Relaxed crystal structures

NaMn4O8 (C2/m), relaxed in r2SCAN+U+rVV10:
{"group": "C2/m", "cell": {"a": 10.104, "b": 5.688, "c": 6.44, "beta": 120.36}, "sites": [["Na", "2a", 0, 0, 0], ["Mn", "2c", 0, 0, 0.5], ["Mn", "2d", 0, 0.5, 0.5], ["Mn", "4f", 0.25, 0.25, 0.5], ["O", "4i", 0.2215, 0, 0.6748], ["O", "4i", 0.2565, 0, 0.3149], ["O", "8j", 0.0298, 0.2456, 0.3271]]}

RbMnO2 (Pmmn), relaxed in r2SCAN+U+rVV10:
{"group": "Pmmn", "origin": 2, "cell": {"a": 2.941, "b": 5.294, "c": 7.308}, "sites": [["Mn", "2a", 0.25, 0.25, 0.6052], ["Rb", "2a", 0.25, 0.25, 0.122], ["O", "2b", 0.25, 0.75, 0.5666], ["O", "2b", 0.25, 0.75, 0.2214]]}

RbMnO2 (Pmn21), relaxed in r2SCAN+U+rVV10:
{"group": "Pmn2_1", "cell": {"a": 2.931, "b": 7.129, "c": 5.511}, "sites": [["Rb", "2a", 0, 0.138, 0], ["Mn", "2a", 0, 0.6182, -0.0115], ["O", "2a", 0, 0.2036, 0.5086], ["O", "2a", 0, 0.5408, 0.3773]]}

RbNaMn2O4 (Pmn21), relaxed in r2SCAN+U+rVV10:
{"group": "Pmn2_1", "cell": {"a": 2.899, "b": 13.579, "c": 5.08}, "sites": [["Na", "2a", 0, 0.0562, 0], ["Rb", "2a", 0, 0.5665, 0.0078], ["Mn", "2a", 0, 0.2835, 0.0123], ["Mn", "2a", 0, 0.8291, 0.007], ["O", "2a", 0, 0.0773, 0.506], ["O", "2a", 0, 0.2639, 0.4601], ["O", "2a", 0, 0.6226, 0.5079], ["O", "2a", 0, 0.8099, 0.4652]]}

RbNaMn2O4 (C2/m), relaxed in r2SCAN+U+rVV10:
{"group": "C2/m", "cell": {"a": 5.846, "b": 2.915, "c": 12.377, "beta": 112.15}, "sites": [["Na", "2a", 0, 0, 0], ["Rb", "2c", 0, 0, 0.5], ["Mn", "4i", 0.4768, 0, 0.2271], ["O", "4i", 0.7819, 0, 0.1334], ["O", "4i", 0.1743, 0, 0.3197]]}

RbNaMn2O4 (P21), relaxed in r2SCAN+U+rVV10:
{"group": "P2_1", "cell": {"a": 5.762, "b": 4.99, "c": 7.302, "beta": 89.47}, "sites": [["Rb", "2a", 0.8597, 0, 0.1032], ["Na", "2a", 0.3736, -0.0018, 0.1939], ["Mn", "2a", 0.8705, 0.0028, 0.6054], ["Mn", "2a", 0.3692, 0.0026, 0.6089], ["O", "2a", 0.8836, 0.5002, 0.222], ["O", "2a", 0.3843, 0.4975, 0.2145], ["O", "2a", 0.8751, 0.4632, 0.5695], ["O", "2a", 0.3794, 0.4622, 0.5671]]}
